Relaxed structures from a DFT study of these cases:
- a 2-atom Fe cluster on monolayer MoS2
- a single Fe adatom on monolayer MoS2
- a 3-atom Fe cluster on monolayer MoS2
- a 4-atom Fe cluster on monolayer MoS2
- a 5-atom Fe cluster on monolayer MoS2
- a 6-atom Fe cluster on monolayer MoS2

They can include metastable forms and reference structures, such as a clean host or a free molecule. Learned potentials proposed many of the starting structures, and made any amorphous part.

A slab (Fe5Mo16S32, net moment 12 μB), relaxed in PBEsol:
53
Lattice="12.5632 0 0 6.2816 10.8801 0 0 0 21.3849" pbc="T T F"
S 1.555 0.899 1.937
S 4.704 0.911 1.932
S 7.874 0.942 1.936
S 10.977 0.932 1.948
S 3.14 3.644 1.937
S 14.104 6.348 1.948
S 4.743 6.351 1.941
S 6.294 9.037 1.94
S 12.544 9.03 1.936
S 15.7 9.069 1.945
S 6.316 3.649 1.966
S 9.428 3.633 2.002
S 12.542 3.639 1.978
S 7.864 6.34 1.998
S 10.99 6.338 2.002
S 9.42 9.026 1.966
Mo 9.418 0.005 3.505
Mo 4.732 2.744 3.47
Mo 7.85 2.72 3.547
Mo 14.128 2.723 3.476
Mo 6.279 5.445 3.544
Mo 15.711 5.482 3.486
Mo 4.713 8.159 3.502
Mo 7.847 8.16 3.544
Mo 10.992 8.162 3.548
Mo 14.127 8.161 3.505
Mo 9.412 10.85 3.47
Mo 12.59 10.864 3.459
Mo 18.812 10.853 3.486
Mo 10.998 2.715 3.553
Mo 9.426 5.438 3.567
Mo 12.571 5.438 3.553
S 4.781 0.866 5.028
S 1.491 0.859 5.061
S 7.84 0.883 5.07
S 10.985 0.88 5.075
S 9.425 3.614 5.114
S 12.608 3.601 5.147
S 3.143 3.719 5.061
S 4.7 6.368 5.076
S 7.843 6.352 5.111
S 11.005 6.351 5.114
S 14.153 6.367 5.076
S 6.258 9.066 5.076
S 12.577 9.089 5.07
S 15.702 9.068 5.056
S 6.266 3.623 5.151
S 9.418 9.083 5.151
Fe 1.869 2.548 6.232
Fe 3.161 0.223 6.264
Fe 4.528 2.591 6.265
Fe 5.084 0.691 7.423
Fe 3.152 1.807 8.032

A slab (Fe5Mo16S32, net moment 12 μB), relaxed in rev-vdW-DF2:
53
Lattice="12.6803 0 0 6.3402 10.9815 0 0 0 21.5842" pbc="T T F"
S 1.571 0.907 1.965
S 4.753 0.917 1.961
S 7.946 0.947 1.961
S 11.079 0.937 1.97
S 3.17 3.677 1.965
S 6.371 3.681 1.991
S 9.513 3.667 2.022
S 12.66 3.672 1.998
S 4.785 6.412 1.964
S 7.936 6.4 2.018
S 11.091 6.4 2.022
S 14.238 6.41 1.97
S 6.35 9.122 1.964
S 9.508 9.114 1.991
S 12.664 9.117 1.961
S 15.847 9.153 1.97
Mo 9.507 0.005 3.539
Mo 4.778 2.767 3.509
Mo 14.254 2.752 3.512
Mo 15.859 5.534 3.518
Mo 4.757 8.235 3.538
Mo 14.259 8.236 3.539
Mo 9.502 10.951 3.508
Mo 12.71 10.965 3.498
Mo 18.988 10.952 3.518
Mo 7.924 2.745 3.579
Mo 11.099 2.742 3.58
Mo 6.338 5.496 3.575
Mo 9.512 5.489 3.596
Mo 12.685 5.49 3.58
Mo 7.919 8.236 3.575
Mo 11.095 8.237 3.579
S 1.512 0.872 5.1
S 4.826 0.874 5.082
S 7.918 0.894 5.113
S 11.089 0.892 5.116
S 3.171 3.746 5.1
S 4.745 6.425 5.119
S 14.282 6.423 5.116
S 6.319 9.15 5.119
S 12.695 9.168 5.113
S 15.848 9.153 5.099
S 9.513 3.649 5.154
S 12.713 3.642 5.181
S 6.327 3.657 5.191
S 7.917 6.411 5.152
S 11.107 6.409 5.154
S 9.507 9.164 5.191
Fe 1.903 2.562 6.343
Fe 3.189 0.234 6.361
Fe 4.562 2.612 6.362
Fe 5.126 0.701 7.526
Fe 3.177 1.827 8.155

A slab (Fe6Mo16S32, net moment 18 μB), relaxed in r2SCAN+rVV10:
54
Lattice="12.6896 0 0 6.3448 10.9895 0 0 0 21.6" pbc="T T F"
S 7.919 0.876 1.941
S 6.31 3.693 1.934
S 9.563 3.687 1.929
S 1.577 0.928 2.003
S 4.736 0.921 1.984
S 11.108 0.89 1.973
S 3.186 3.669 2.042
S 12.743 3.685 2.006
S 4.713 6.444 1.999
S 7.949 6.434 1.972
S 11.113 6.401 2.037
S 12.679 9.109 2.005
S 6.339 9.158 2.001
S 9.526 9.155 2.001
S 15.842 9.156 2.029
S 14.273 6.406 2.054
Mo 7.938 2.767 3.424
Mo 3.156 0.006 3.547
Mo 9.512 0.017 3.532
Mo 4.794 2.734 3.542
Mo 11.136 2.728 3.498
Mo 6.338 5.538 3.492
Mo 9.499 5.481 3.531
Mo 7.939 8.253 3.547
Mo 12.652 10.961 3.516
Mo 1.603 2.732 3.581
Mo 3.184 5.502 3.599
Mo 12.688 5.481 3.604
Mo 11.089 8.235 3.581
Mo 14.26 8.244 3.597
Mo 17.444 8.259 3.577
Mo 6.342 10.982 3.554
S 7.824 0.98 5.05
S 1.587 0.901 5.124
S 11.118 0.946 5.133
S 9.533 3.511 5.099
S 12.685 3.635 5.118
S 6.479 3.759 5.075
S 4.781 6.419 5.116
S 7.892 6.424 5.124
S 6.353 9.166 5.117
S 9.504 9.169 5.116
S 12.672 9.165 5.126
S 4.766 0.867 5.165
S 3.23 3.638 5.175
S 11.054 6.382 5.174
S 14.277 6.406 5.152
S 15.854 9.197 5.163
Fe 5.158 2.634 6.441
Fe 9.453 0.281 6.518
Fe 9.289 5.186 6.475
Fe 9.339 2.725 7.249
Fe 7.326 1.528 7.252
Fe 7.148 3.857 7.292

A slab (Fe6Mo16S32, net moment 18 μB), relaxed in r2SCAN+rVV10:
54
Lattice="12.6896 0 0 6.3448 10.9895 0 0 0 21.6" pbc="T T F"
S 6.335 3.665 1.946
S 1.589 0.904 1.998
S 4.758 0.894 1.98
S 7.932 0.879 1.981
S 11.113 0.926 2.033
S 3.168 3.666 1.964
S 9.522 3.653 1.978
S 12.694 3.654 1.985
S 4.754 6.432 1.979
S 11.113 6.413 1.987
S 14.288 6.422 1.972
S 7.906 6.461 1.981
S 9.511 9.139 2.042
S 12.673 9.14 2.003
S 6.365 9.172 2.048
S 15.872 9.17 2.012
Mo 1.601 2.74 3.534
Mo 4.756 2.746 3.511
Mo 7.896 2.723 3.503
Mo 11.121 2.773 3.548
Mo 3.175 5.495 3.53
Mo 6.326 5.492 3.521
Mo 9.48 5.517 3.497
Mo 12.719 5.487 3.526
Mo 12.684 10.979 3.549
Mo 0.028 0.033 3.585
Mo 3.173 0.014 3.557
Mo 9.509 0.009 3.574
Mo 4.756 8.23 3.562
Mo 7.938 8.234 3.584
Mo 11.107 8.218 3.567
Mo 14.279 8.24 3.55
S 1.611 0.939 5.129
S 4.766 0.939 5.091
S 7.912 0.925 5.102
S 6.328 3.649 5.072
S 3.19 3.663 5.079
S 9.399 3.693 5.096
S 12.764 3.708 5.149
S 11.1 6.323 5.11
S 4.756 6.394 5.102
S 14.29 6.405 5.094
S 12.698 9.148 5.114
S 15.857 9.155 5.111
S 11.101 0.949 5.165
S 7.897 6.29 5.216
S 6.313 9.179 5.185
S 9.599 9.226 5.258
Fe 8.004 8.149 6.222
Fe 11.123 3.012 6.401
Fe 10.307 7.695 7.045
Fe 11.022 5.379 7.323
Fe 9.182 3.982 7.359
Fe 8.658 6.292 7.656

A slab (Fe6Mo16S32, net moment 18 μB), relaxed in r2SCAN+rVV10:
54
Lattice="12.6896 0 0 6.3448 10.9895 0 0 0 21.6" pbc="T T F"
S 1.586 0.917 1.986
S 4.758 0.917 1.985
S 7.936 0.924 2.013
S 11.099 0.923 2.014
S 3.172 3.655 1.997
S 6.351 3.656 2.019
S 9.518 3.656 2.027
S 12.685 3.655 2.02
S 4.76 6.399 1.998
S 7.908 6.417 1.974
S 11.127 6.418 1.973
S 14.276 6.399 1.998
S 6.343 9.158 1.98
S 9.517 9.156 1.978
S 12.694 9.157 1.978
S 15.863 9.158 1.99
Mo 9.517 5.544 3.522
Mo 4.762 8.239 3.544
Mo 7.927 8.244 3.536
Mo 11.106 8.246 3.534
Mo 14.273 8.24 3.542
Mo 6.361 10.981 3.54
Mo 9.516 10.985 3.54
Mo 12.672 10.981 3.539
Mo 1.592 2.732 3.554
Mo 4.752 2.732 3.552
Mo 7.929 2.745 3.566
Mo 11.105 2.744 3.566
Mo 3.172 5.487 3.555
Mo 6.349 5.499 3.561
Mo 12.684 5.499 3.561
Mo 15.861 10.986 3.553
S 1.594 0.901 5.106
S 4.751 0.902 5.104
S 3.173 3.657 5.112
S 4.755 6.417 5.106
S 7.936 6.43 5.102
S 11.099 6.432 5.1
S 14.279 6.417 5.105
S 15.863 9.139 5.106
S 6.351 9.151 5.097
S 9.518 9.157 5.089
S 12.684 9.152 5.095
S 7.926 0.854 5.168
S 11.108 0.853 5.167
S 6.317 3.671 5.16
S 12.719 3.671 5.161
S 9.518 3.823 5.185
Fe 8.037 2.755 6.392
Fe 10.996 2.754 6.395
Fe 9.515 1.083 7.237
Fe 9.515 4.1 7.676
Fe 8.288 2.435 8.755
Fe 10.739 2.435 8.757

A slab (Fe6Mo16S32, net moment 18 μB), relaxed in r2SCAN+rVV10:
54
Lattice="12.6896 0 0 6.3448 10.9895 0 0 0 21.6" pbc="T T F"
S 7.914 0.875 1.945
S 6.309 3.693 1.935
S 9.561 3.686 1.929
S 1.58 0.926 2.003
S 4.738 0.917 1.988
S 11.107 0.888 1.972
S 3.188 3.668 2.041
S 12.743 3.684 2.005
S 4.706 6.447 1.991
S 7.951 6.438 1.966
S 11.115 6.401 2.034
S 12.68 9.108 2.007
S 6.339 9.157 2.001
S 9.526 9.157 2.001
S 15.839 9.159 2.028
S 14.271 6.406 2.051
Mo 7.939 2.764 3.427
Mo 3.156 0.005 3.55
Mo 9.508 0.022 3.534
Mo 4.795 2.733 3.541
Mo 11.136 2.728 3.498
Mo 6.338 5.547 3.486
Mo 9.5 5.482 3.526
Mo 7.943 8.252 3.548
Mo 12.654 10.958 3.523
Mo 1.605 2.733 3.581
Mo 3.185 5.502 3.597
Mo 12.688 5.481 3.604
Mo 11.089 8.235 3.58
Mo 14.26 8.243 3.599
Mo 17.444 8.259 3.573
Mo 6.345 10.981 3.554
S 1.585 0.903 5.126
S 11.118 0.945 5.128
S 7.82 0.985 5.062
S 9.534 3.515 5.098
S 12.686 3.634 5.12
S 6.478 3.77 5.075
S 4.781 6.423 5.112
S 7.891 6.42 5.122
S 6.353 9.163 5.116
S 9.505 9.166 5.122
S 12.671 9.159 5.131
S 4.764 0.858 5.167
S 3.234 3.637 5.177
S 11.054 6.38 5.174
S 14.277 6.405 5.153
S 15.855 9.198 5.161
Fe 5.172 2.653 6.434
Fe 9.444 0.302 6.527
Fe 9.296 5.197 6.471
Fe 7.363 1.583 7.311
Fe 9.39 2.729 7.258
Fe 7.161 3.881 7.273

A slab (Fe6Mo16S32, net moment 16 μB), relaxed in r2SCAN+rVV10:
54
Lattice="12.6896 0 0 6.3448 10.9895 0 0 0 21.6" pbc="T T F"
S 1.559 0.917 1.977
S 4.783 0.92 1.97
S 7.943 0.904 2.013
S 11.105 0.89 2.019
S 9.513 3.636 1.991
S 12.68 3.635 1.959
S 3.168 3.67 1.979
S 6.353 3.652 1.975
S 4.745 6.431 1.997
S 7.919 6.415 2.009
S 11.101 6.414 1.979
S 14.298 6.438 1.975
S 6.337 9.158 2.035
S 9.503 9.166 1.993
S 12.722 9.175 1.994
S 15.872 9.158 2.035
Mo 3.171 0.043 3.516
Mo 4.761 2.749 3.53
Mo 11.105 2.732 3.543
Mo 14.27 2.744 3.53
Mo 6.312 5.477 3.539
Mo 9.513 5.463 3.511
Mo 12.72 5.477 3.497
Mo 15.856 5.498 3.548
Mo 11.129 8.274 3.498
Mo 0.013 0.003 3.582
Mo 6.347 0.006 3.563
Mo 7.923 2.737 3.558
Mo 4.759 8.231 3.593
Mo 7.924 8.246 3.558
Mo 14.276 8.242 3.577
Mo 15.865 10.987 3.589
S 1.603 0.941 5.107
S 4.753 0.939 5.094
S 7.921 0.92 5.13
S 11.114 0.921 5.141
S 3.172 3.657 5.084
S 6.326 3.651 5.102
S 12.691 3.679 5.098
S 4.74 6.385 5.122
S 11.182 6.4 5.072
S 14.261 6.392 5.109
S 15.858 9.15 5.141
S 9.53 3.64 5.161
S 7.834 6.349 5.173
S 6.363 9.148 5.181
S 12.682 9.164 5.162
S 9.526 9.285 5.155
Fe 9.528 5.71 6.441
Fe 8.285 8.06 6.422
Fe 10.918 8.145 6.414
Fe 10.849 3.819 7.015
Fe 11.684 6.063 7.346
Fe 9.748 7.221 8.228

A slab (Fe6Mo16S32, net moment 18 μB), relaxed in r2SCAN+rVV10:
54
Lattice="12.6896 0 0 6.3448 10.9895 0 0 0 21.6" pbc="T T F"
S 1.585 0.917 1.988
S 4.758 0.916 1.988
S 7.934 0.891 1.993
S 11.099 0.892 1.991
S 3.173 3.668 1.997
S 6.325 3.678 1.993
S 9.518 3.663 1.98
S 12.71 3.68 1.993
S 4.758 6.411 2.016
S 7.908 6.419 1.991
S 11.129 6.42 1.993
S 14.277 6.411 2.017
S 6.342 9.156 1.997
S 9.518 9.156 1.988
S 12.694 9.155 1.997
S 15.862 9.158 2.016
Mo 3.171 -0.001 3.542
Mo 1.594 2.743 3.547
Mo 4.75 2.742 3.548
Mo 7.9 2.73 3.511
Mo 11.134 2.729 3.51
Mo 9.517 5.531 3.51
Mo 7.931 8.25 3.546
Mo 11.104 8.251 3.547
Mo 6.352 10.985 3.546
Mo 12.681 10.984 3.547
Mo 9.517 0 3.574
Mo 3.172 5.491 3.568
Mo 6.344 5.495 3.574
Mo 12.69 5.495 3.577
Mo 4.761 8.244 3.568
Mo 14.272 8.244 3.568
S 9.519 3.665 5.042
S 1.594 0.91 5.102
S 4.75 0.91 5.102
S 7.916 0.905 5.144
S 11.12 0.906 5.143
S 3.173 3.654 5.114
S 6.328 3.656 5.143
S 12.707 3.654 5.145
S 4.754 6.414 5.126
S 7.93 6.429 5.143
S 11.104 6.43 5.145
S 14.282 6.414 5.127
S 6.353 9.163 5.114
S 9.516 9.167 5.102
S 12.681 9.163 5.114
S 15.863 9.152 5.126
Fe 10.93 2.847 6.458
Fe 8.111 2.851 6.463
Fe 9.517 5.294 6.461
Fe 9.522 2.26 8.226
Fe 8.308 4.364 8.229
Fe 10.753 4.374 8.213

A slab (Fe6Mo16S32, net moment 16 μB), relaxed in r2SCAN+rVV10:
54
Lattice="12.6896 0 0 6.3448 10.9895 0 0 0 21.6" pbc="T T F"
S 1.588 0.916 1.99
S 4.757 0.915 1.99
S 7.926 0.919 2.003
S 11.109 0.919 2.003
S 3.172 3.656 1.998
S 6.346 3.66 2.011
S 9.517 3.659 2.019
S 12.688 3.66 2.011
S 4.757 6.402 1.997
S 7.913 6.416 1.979
S 11.122 6.416 1.979
S 14.277 6.402 1.997
S 6.34 9.157 1.983
S 9.517 9.16 1.983
S 12.695 9.157 1.983
S 15.862 9.152 1.985
Mo 9.517 0 3.538
Mo 7.925 2.741 3.546
Mo 11.11 2.741 3.546
Mo 9.517 5.54 3.533
Mo 4.759 8.239 3.547
Mo 7.927 8.245 3.539
Mo 11.107 8.245 3.539
Mo 14.275 8.239 3.546
Mo 6.361 10.981 3.547
Mo 9.517 10.985 3.548
Mo 12.673 10.981 3.547
Mo 1.59 2.732 3.553
Mo 4.755 2.732 3.553
Mo 3.172 5.489 3.556
Mo 6.347 5.502 3.557
Mo 12.687 5.502 3.558
S 1.592 0.904 5.111
S 4.753 0.904 5.111
S 3.173 3.656 5.11
S 4.756 6.414 5.109
S 7.93 6.431 5.102
S 11.105 6.431 5.102
S 14.279 6.414 5.108
S 6.349 9.151 5.1
S 9.517 9.156 5.095
S 12.686 9.151 5.1
S 15.862 9.15 5.097
S 7.93 0.858 5.165
S 11.104 0.857 5.165
S 6.324 3.668 5.16
S 12.711 3.668 5.16
S 9.517 3.812 5.202
Fe 8.015 2.716 6.309
Fe 11.019 2.716 6.31
Fe 9.516 1.079 7.175
Fe 9.517 3.921 7.658
Fe 8.242 2.33 8.688
Fe 10.79 2.33 8.689

A slab (Fe6Mo16S32, net moment 12 μB), relaxed in PBEsol:
54
Lattice="12.5632 0 0 6.2816 10.8801 0 0 0 21.3849" pbc="T T F"
S 7.84 0.834 1.889
S 4.681 0.894 1.937
S 11.017 0.873 1.932
S 9.477 3.646 1.88
S 6.231 3.664 1.874
S 7.869 6.385 1.936
S 1.575 0.912 1.981
S 3.133 3.646 1.982
S 12.631 3.653 1.957
S 11.007 6.346 1.996
S 4.657 6.4 1.957
S 14.129 6.351 2.009
S 12.543 9.002 1.973
S 6.281 9.059 1.986
S 9.431 9.063 1.992
S 15.693 9.06 1.996
Mo 7.848 2.709 3.357
Mo 3.134 0.008 3.537
Mo 9.426 0.025 3.48
Mo 4.721 2.707 3.465
Mo 11.047 2.704 3.454
Mo 9.404 5.43 3.479
Mo 6.263 5.492 3.454
Mo 7.861 8.165 3.542
Mo 12.529 10.843 3.479
Mo 6.286 10.867 3.531
Mo 1.59 2.711 3.55
Mo 12.563 5.425 3.562
Mo 3.154 5.453 3.555
Mo 10.975 8.147 3.567
Mo 14.117 8.169 3.563
Mo 17.275 8.183 3.558
S 7.741 0.967 5.026
S 9.423 3.489 4.971
S 6.374 3.691 4.973
S 1.574 0.902 5.106
S 4.741 0.881 5.137
S 11.03 0.959 5.135
S 3.211 3.616 5.15
S 12.558 3.604 5.087
S 4.731 6.349 5.089
S 7.806 6.326 5.125
S 14.135 6.347 5.113
S 6.288 9.076 5.11
S 9.412 9.074 5.113
S 12.551 9.079 5.103
S 10.938 6.29 5.155
S 15.683 9.14 5.159
Fe 9.313 0.301 6.148
Fe 5.013 2.728 6.143
Fe 9.214 5.116 6.192
Fe 9.266 2.536 6.922
Fe 7.241 4.029 6.944
Fe 7.114 1.757 7

A slab (Fe6Mo16S32, net moment 18 μB), relaxed in rev-vdW-DF2:
54
Lattice="12.6803 0 0 6.3402 10.9815 0 0 0 21.5842" pbc="T T F"
S 7.923 0.861 1.915
S 6.294 3.687 1.904
S 9.559 3.691 1.905
S 1.582 0.922 1.995
S 4.729 0.919 1.967
S 11.104 0.883 1.963
S 3.182 3.671 2.022
S 12.738 3.681 1.987
S 4.703 6.445 1.979
S 7.947 6.432 1.957
S 11.098 6.393 2.024
S 14.262 6.403 2.038
S 6.338 9.149 1.995
S 9.518 9.149 1.995
S 12.667 9.094 1.99
S 15.832 9.155 2.019
Mo 7.929 2.752 3.394
Mo 9.505 0.025 3.538
Mo 4.785 2.735 3.535
Mo 11.128 2.73 3.488
Mo 6.334 5.532 3.48
Mo 9.485 5.473 3.535
Mo 12.65 10.958 3.502
Mo 3.159 0.004 3.557
Mo 1.605 2.733 3.579
Mo 3.181 5.497 3.596
Mo 12.678 5.476 3.599
Mo 7.938 8.244 3.557
Mo 11.078 8.227 3.583
Mo 14.252 8.24 3.597
Mo 17.434 8.255 3.576
Mo 6.343 10.973 3.56
S 1.589 0.906 5.142
S 7.787 1.002 5.075
S 11.112 0.952 5.149
S 9.515 3.497 5.079
S 12.674 3.632 5.126
S 6.487 3.753 5.068
S 4.782 6.413 5.122
S 7.879 6.405 5.148
S 6.348 9.155 5.136
S 9.501 9.158 5.142
S 12.662 9.165 5.133
S 4.772 0.88 5.165
S 3.224 3.636 5.189
S 11.047 6.373 5.187
S 14.264 6.403 5.163
S 15.846 9.194 5.179
Fe 9.383 0.377 6.437
Fe 5.153 2.676 6.383
Fe 9.242 5.173 6.42
Fe 9.353 2.699 7.248
Fe 7.252 1.61 7.29
Fe 7.227 3.965 7.256

A slab (Fe6Mo16S32, net moment 16 μB), relaxed in PBEsol:
54
Lattice="12.5632 0 0 6.2816 10.8801 0 0 0 21.3849" pbc="T T F"
S 7.827 6.354 1.934
S 11.018 6.354 1.934
S 6.275 9.069 1.946
S 9.422 9.074 1.944
S 12.57 9.069 1.946
S 15.704 9.058 1.946
S 1.573 0.909 1.958
S 4.709 0.909 1.958
S 7.845 0.912 1.964
S 11 0.912 1.964
S 3.141 3.619 1.97
S 6.28 3.622 1.972
S 9.422 3.619 1.968
S 12.565 3.622 1.972
S 4.708 6.337 1.961
S 14.137 6.337 1.961
Mo 1.569 2.705 3.527
Mo 4.712 2.705 3.527
Mo 7.847 2.717 3.508
Mo 10.998 2.717 3.508
Mo 3.141 5.435 3.526
Mo 6.284 5.443 3.522
Mo 12.561 5.443 3.522
Mo 9.422 5.486 3.482
Mo 4.712 8.157 3.512
Mo 7.849 8.164 3.5
Mo 10.996 8.164 3.5
Mo 14.133 8.157 3.512
Mo 6.296 10.876 3.515
Mo 9.422 10.877 3.517
Mo 12.548 10.876 3.516
Mo 15.704 10.877 3.498
S 7.853 0.846 5.134
S 10.992 0.846 5.134
S 1.575 0.895 5.086
S 4.707 0.895 5.086
S 3.141 3.62 5.084
S 6.269 3.631 5.141
S 12.575 3.631 5.141
S 9.422 3.772 5.114
S 4.711 6.35 5.079
S 7.856 6.363 5.063
S 10.989 6.363 5.063
S 14.134 6.351 5.079
S 6.287 9.058 5.067
S 9.422 9.061 5.063
S 12.558 9.058 5.067
S 15.704 9.06 5.065
Fe 7.958 2.701 6.217
Fe 10.886 2.701 6.217
Fe 9.422 1.033 7.077
Fe 9.423 3.913 7.594
Fe 8.178 2.311 8.559
Fe 10.666 2.31 8.56

A slab (Fe6Mo16S32, net moment 16 μB), relaxed in rev-vdW-DF2:
54
Lattice="12.6803 0 0 6.3402 10.9815 0 0 0 21.5842" pbc="T T F"
S 1.588 0.916 1.982
S 4.752 0.916 1.982
S 7.916 0.92 1.986
S 11.104 0.92 1.986
S 3.17 3.655 1.994
S 6.339 3.656 1.996
S 9.51 3.652 1.991
S 12.681 3.656 1.996
S 4.75 6.397 1.986
S 7.9 6.414 1.956
S 11.12 6.414 1.956
S 14.27 6.398 1.987
S 15.85 9.139 1.97
S 6.332 9.153 1.97
S 9.51 9.16 1.969
S 12.689 9.153 1.971
Mo 7.92 2.741 3.542
Mo 11.101 2.741 3.542
Mo 9.51 5.537 3.512
Mo 4.756 8.233 3.547
Mo 7.922 8.24 3.533
Mo 11.099 8.24 3.532
Mo 14.264 8.233 3.549
Mo 6.355 10.976 3.549
Mo 12.665 10.976 3.548
Mo 15.85 10.978 3.527
Mo 1.585 2.731 3.558
Mo 4.756 2.731 3.558
Mo 3.17 5.485 3.562
Mo 6.343 5.495 3.554
Mo 12.678 5.495 3.554
Mo 9.51 10.979 3.552
S 1.589 0.906 5.128
S 4.751 0.905 5.128
S 3.17 3.651 5.127
S 4.757 6.409 5.123
S 7.93 6.423 5.104
S 11.09 6.424 5.104
S 14.264 6.408 5.123
S 6.348 9.143 5.111
S 9.511 9.145 5.105
S 12.672 9.144 5.111
S 15.851 9.147 5.106
S 7.929 0.853 5.174
S 11.092 0.853 5.174
S 6.327 3.665 5.182
S 12.693 3.665 5.182
S 9.51 3.805 5.154
Fe 8.04 2.724 6.288
Fe 10.981 2.724 6.289
Fe 9.51 1.057 7.189
Fe 9.511 3.956 7.682
Fe 8.237 2.353 8.652
Fe 10.784 2.352 8.652
